Relaxed crystal structures

GdGaO2 (R-3m), relaxed in r2SCAN:
{"group": "R-3m", "cell": {"a": 3.618, "c": 36.857}, "sites": [["Gd", "6c", 0, 0, 0.0621], ["Ga", "6c", 0, 0, 0.1854], ["O", "6c", 0, 0, 0.2336], ["O", "6c", 0, 0, 0.3759]]}

GdGaO2 (R-3m), relaxed in r2SCAN:
{"group": "R-3m", "cell": {"a": 3.762, "c": 31.34}, "sites": [["Gd", "6c", 0, 0, 0.2863], ["Ga", "6c", 0, 0, 0.1456], ["O", "6c", 0, 0, 0.0889], ["O", "6c", 0, 0, 0.3602]]}

GdGaO2 (P21/m), relaxed in r2SCAN:
{"group": "P2_1/m", "cell": {"a": 6.364, "b": 3.881, "c": 5.557, "beta": 110.03}, "sites": [["Gd", "2e", 0.2588, 0.25, 0.5104], ["Ga", "2e", 0.8854, 0.25, -0.0017], ["O", "2e", 0.6302, 0.25, 0.6999], ["O", "2e", 0.8351, 0.25, 0.3186]]}

GdGaO2 (P21), relaxed in r2SCAN:
{"group": "P2_1", "cell": {"a": 7.104, "b": 5.479, "c": 30.641, "beta": 91.66}, "sites": [["Gd", "2a", 0.3732, 0.0018, 0.0466], ["Gd", "2a", 0.1206, 0.5029, 0.0954], ["Gd", "2a", 0.8751, 0.9571, 0.0234], ["Gd", "2a", 0.1728, -0.0073, 0.2768], ["Gd", "2a", 0.9414, 0.4922, 0.3276], ["Gd", "2a", 0.678, 0.9528, 0.2548], ["Gd", "2a", 0.4324, 0.5, 0.1841], ["Gd", "2a", 0.6839, 0.0017, 0.1356], ["Gd", "2a", 0.928, 0.4548, 0.2078], ["Gd", "2a", 0.4668, -0.0237, 0.3651], ["Ga", "2a", 0.6317, 0.5342, 0.0707], ["Ga", "2a", 0.4401, 0.5234, 0.3024], ["Ga", "2a", 0.1728, 0.0343, 0.1601], ["Ga", "2a", -0.0065, 0.0522, 0.3957], ["Ga", "2a", 0.6601, 0.4053, 0.4203], ["Ga", "2a", 0.8612, 0.754, 0.4464], ["Ga", "2a", 0.3226, 0.322, 0.4456], ["Ga", "2a", 0.6123, 1.0357, 0.4786], ["Ga", "2a", 0.2848, 0.8067, 0.4537], ["Ga", "2a", -0.0368, 0.2903, 0.4771], ["O", "2a", 0.1106, 0.2321, 0.0409], ["O", "2a", 0.1454, 0.7305, 0.0333], ["O", "2a", 0.5894, 0.7049, 0.0186], ["O", "2a", 0.8413, 0.711, 0.0908], ["O", "2a", 0.4476, 0.6708, 0.1055], ["O", "2a", 0.661, 0.2028, 0.0658], ["O", "2a", 0.9116, 0.2352, 0.2725], ["O", "2a", 0.9432, 0.7258, 0.2649], ["O", "2a", 0.4051, 0.6934, 0.2497], ["O", "2a", 0.6449, 0.7044, 0.3256], ["O", "2a", 0.2492, 0.6823, 0.331], ["O", "2a", 0.4645, 0.189, 0.2997], ["O", "2a", 0.6956, 0.7298, 0.1896], ["O", "2a", 0.6584, 0.2265, 0.1983], ["O", "2a", 0.2154, 0.2046, 0.2122], ["O", "2a", 0.9628, 0.2108, 0.1401], ["O", "2a", 0.3568, 0.1703, 0.1252], ["O", "2a", 0.1443, 0.7029, 0.1657], ["O", "2a", 0.7604, 0.2198, 0.3721], ["O", "2a", 0.1434, 0.1523, 0.3501]]}

GdGaO2 (P2/m), relaxed in r2SCAN:
{"group": "P2/m", "cell": {"a": 6.544, "b": 3.703, "c": 11.074, "beta": 90.67}, "sites": [["Gd", "2m", 0.3351, 0, 0.1298], ["Gd", "2n", 0.8376, 0.5, 0.1381], ["Ga", "2m", 0.1013, 0, 0.4078], ["Ga", "2n", 0.4032, 0.5, 0.4046], ["O", "2m", 0.3329, 0, 0.9211], ["O", "2n", 0.8353, 0.5, 0.9262], ["O", "2m", 0.0072, 0, 0.255], ["O", "2n", 0.496, 0.5, 0.2536]]}

GdGaO2 (Pmmn), relaxed in r2SCAN:
{"group": "Pmmn", "origin": 2, "cell": {"a": 3.569, "b": 4.177, "c": 9.897}, "sites": [["Gd", "2a", 0.25, 0.25, 0.1162], ["Ga", "2b", 0.25, 0.75, 0.551], ["O", "2b", 0.25, 0.75, 0.0347], ["O", "2b", 0.25, 0.75, 0.7311]]}

GdGaO2 (Pmc21), relaxed in r2SCAN:
{"group": "Pmc2_1", "cell": {"a": 8.98, "b": 21.812, "c": 5.551}, "sites": [["Gd", "4c", 0.1933, 0.0543, -0.0031], ["Gd", "2b", 0.5, 0.053, 0.4514], ["Gd", "4c", 0.3067, 0.3092, 0.0085], ["Gd", "2a", 0, 0.3086, 0.4332], ["Gd", "4c", 0.3067, 0.2036, 0.5], ["Gd", "2a", 0, 0.2037, 0.9418], ["Ga", "2a", 0, 0.0988, 0.5244], ["Ga", "2b", 0.5, 0.1578, 0.0338], ["Ga", "2b", 0.5, 0.3673, 0.5394], ["Ga", "4c", 0.1712, 0.4495, 0.3175], ["Ga", "2b", 0.5, 0.4515, 0.0886], ["Ga", "4c", 0.3323, 0.4532, 0.7168], ["Ga", "2a", 0, 0.4543, 0.7473], ["O", "4c", 0.3403, 0.992, 0.2261], ["O", "4c", 0.156, 0.1349, 0.6987], ["O", "2a", 0, 0.0204, 0.6595], ["O", "2a", 0, 0.11, 0.1951], ["O", "4c", 0.16, 0.2443, 0.2197], ["O", "2b", 0.5, 0.2869, 0.6761], ["O", "2b", 0.5, 0.3656, 0.197], ["O", "4c", 0.1675, 0.3686, 0.2347], ["O", "4c", 0.1617, 0.2665, 0.7232], ["O", "4c", 0.3443, 0.1216, 0.205], ["O", "2b", 0.5, 0.2361, 0.1736], ["O", "2b", 0.5, 0.1487, 0.7033]]}

GdGaO2 (P21), relaxed in r2SCAN:
{"group": "P2_1", "cell": {"a": 7.169, "b": 5.48, "c": 27.769, "beta": 92.99}, "sites": [["Gd", "2a", 0.3782, -0.0004, 0.051], ["Gd", "2a", 0.1305, 0.5, 0.1047], ["Gd", "2a", 0.8785, 0.955, 0.0261], ["Gd", "2a", 0.2148, -0.0064, 0.304], ["Gd", "2a", 0.9549, 0.5094, 0.3577], ["Gd", "2a", 0.7031, 0.9622, 0.2809], ["Gd", "2a", 0.4511, 0.499, 0.2028], ["Gd", "2a", 0.6977, -0.0002, 0.1492], ["Gd", "2a", 0.9498, 0.4575, 0.2281], ["Ga", "2a", 0.6395, 0.5321, 0.0781], ["Ga", "2a", 0.4639, 0.5247, 0.3307], ["Ga", "2a", 0.1868, 0.0318, 0.1754], ["Ga", "2a", 0.3162, 0.6365, 0.4361], ["Ga", "2a", -0.0229, 0.0837, 0.4358], ["Ga", "2a", 0.6393, 0.4065, 0.4677], ["Ga", "2a", 0.6586, 0.8603, 0.4198], ["Ga", "2a", 0.9842, 0.5933, 0.4728], ["Ga", "2a", 0.3547, 0.1232, 0.446], ["O", "2a", 0.1152, 0.2291, 0.0446], ["O", "2a", 0.1497, 0.7287, 0.0367], ["O", "2a", 0.5919, 0.7043, 0.0207], ["O", "2a", 0.8509, 0.7069, 0.1], ["O", "2a", 0.4603, 0.6678, 0.1166], ["O", "2a", 0.6665, 0.2004, 0.0722], ["O", "2a", 0.9488, 0.2344, 0.3014], ["O", "2a", 0.9722, 0.7333, 0.2901], ["O", "2a", 0.4225, 0.7089, 0.274], ["O", "2a", 0.6734, 0.6982, 0.3543], ["O", "2a", 0.2589, 0.6355, 0.3628], ["O", "2a", 0.4891, 0.202, 0.3212], ["O", "2a", 0.7122, 0.7301, 0.2092], ["O", "2a", 0.6815, 0.2299, 0.2176], ["O", "2a", 0.2317, 0.2026, 0.2328], ["O", "2a", 0.9763, 0.2071, 0.1533], ["O", "2a", 0.3682, 0.1681, 0.1376], ["O", "2a", 0.1611, 0.6997, 0.1818]]}

GdGaO2 (P21), relaxed in r2SCAN:
{"group": "P2_1", "cell": {"a": 7.128, "b": 5.483, "c": 28.091, "beta": 85.31}, "sites": [["Gd", "2a", 0.3514, 0.9928, 0.0506], ["Gd", "2a", 0.0766, 0.4935, 0.104], ["Gd", "2a", 0.8645, 0.9482, 0.0258], ["Gd", "2a", 0.0554, 0.9886, 0.3021], ["Gd", "2a", 0.7659, 0.4996, 0.3543], ["Gd", "2a", 0.5552, 0.9563, 0.2785], ["Gd", "2a", 0.343, 0.4925, 0.2024], ["Gd", "2a", 0.618, 0.9933, 0.1481], ["Gd", "2a", 0.83, 0.4511, 0.2262], ["Ga", "2a", 0.5984, 0.5254, 0.0776], ["Ga", "2a", 0.2898, 0.5231, 0.3309], ["Ga", "2a", 0.0947, 0.0253, 0.1741], ["Ga", "2a", 0.05, 0.6741, 0.4334], ["Ga", "2a", 0.816, 0.0953, 0.4339], ["Ga", "2a", 0.3288, 0.5442, 0.4795], ["Ga", "2a", 0.4878, 0.9027, 0.4129], ["Ga", "2a", 0.7064, 0.5716, 0.4684], ["Ga", "2a", 0.194, 0.1267, 0.4458], ["O", "2a", 0.0918, 0.2229, 0.0444], ["O", "2a", 0.13, 0.7216, 0.0363], ["O", "2a", 0.5809, 0.6964, 0.0206], ["O", "2a", 0.7984, 0.7014, 0.0995], ["O", "2a", 0.398, 0.6616, 0.1156], ["O", "2a", 0.6289, 0.194, 0.0717], ["O", "2a", 0.7904, 0.2269, 0.2984], ["O", "2a", 0.8204, 0.726, 0.2878], ["O", "2a", 0.2791, 0.7021, 0.2736], ["O", "2a", 0.4903, 0.6968, 0.3533], ["O", "2a", 0.0667, 0.64, 0.3619], ["O", "2a", 0.3209, 0.2025, 0.3187], ["O", "2a", 0.6009, 0.7243, 0.2079], ["O", "2a", 0.5669, 0.223, 0.2159], ["O", "2a", 0.1098, 0.1948, 0.2311], ["O", "2a", 0.8955, 0.2017, 0.1522], ["O", "2a", 0.2965, 0.1618, 0.1367], ["O", "2a", 0.0656, 0.6936, 0.1807]]}

GdGaO2 (C2/m), relaxed in r2SCAN:
{"group": "C2/m", "cell": {"a": 17.019, "b": 3.646, "c": 10.128, "beta": 124.58}, "sites": [["Gd", "4i", 0.0888, 0, 0.2133], ["Gd", "4i", 0.3615, 0, 0.054], ["Ga", "4i", 0.1876, 0, 0.6702], ["Ga", "4i", 0.4308, 0, 0.5071], ["O", "4i", 0.07, 0, 0.9764], ["O", "4i", 0.1921, 0, 0.8614], ["O", "4i", 0.3193, 0, 0.77], ["O", "4i", 0.4705, 0, 0.7208]]}
